Relaxed surfaces of TlCl (Cmcm)

Miller indices refer to the conventional cell with roughly a = 4.3 Å, b = 12.2 Å, c = 4.7 Å. A slab's termination, or an adsorbate's site, needn't be the most stable one. Unless it was free, the lattice is the bulk crystal's, which may come from another functional.

A (111) slab (10 Cl and 10 Tl atoms), relaxed in r2SCAN+rVV10:
20
Lattice="6.3237 0 0 1.3494 6.14 0 0 0 27.3412" pbc="T T F"
Tl 6.303 2.615 7.274
Cl 3.227 2.946 7.393
Cl 6.373 5.491 8.009
Tl 3.264 5.748 8.033
Tl 3.518 1.871 10.242
Cl 6.67 2.184 10.253
Cl 3.525 4.78 10.946
Tl 6.707 5.092 11.043
Tl 0.887 1.074 13.245
Cl 4.055 1.412 13.366
Cl 0.919 3.931 13.975
Tl 4.087 4.269 14.096
Tl 4.591 0.251 16.298
Cl 1.45 0.563 16.395
Cl 4.628 3.159 17.088
Tl 1.457 3.472 17.099
Tl 3.06 5.736 19.308
Cl 6.274 5.992 19.332
Cl 1.747 2.397 19.948
Tl 4.995 2.728 20.067
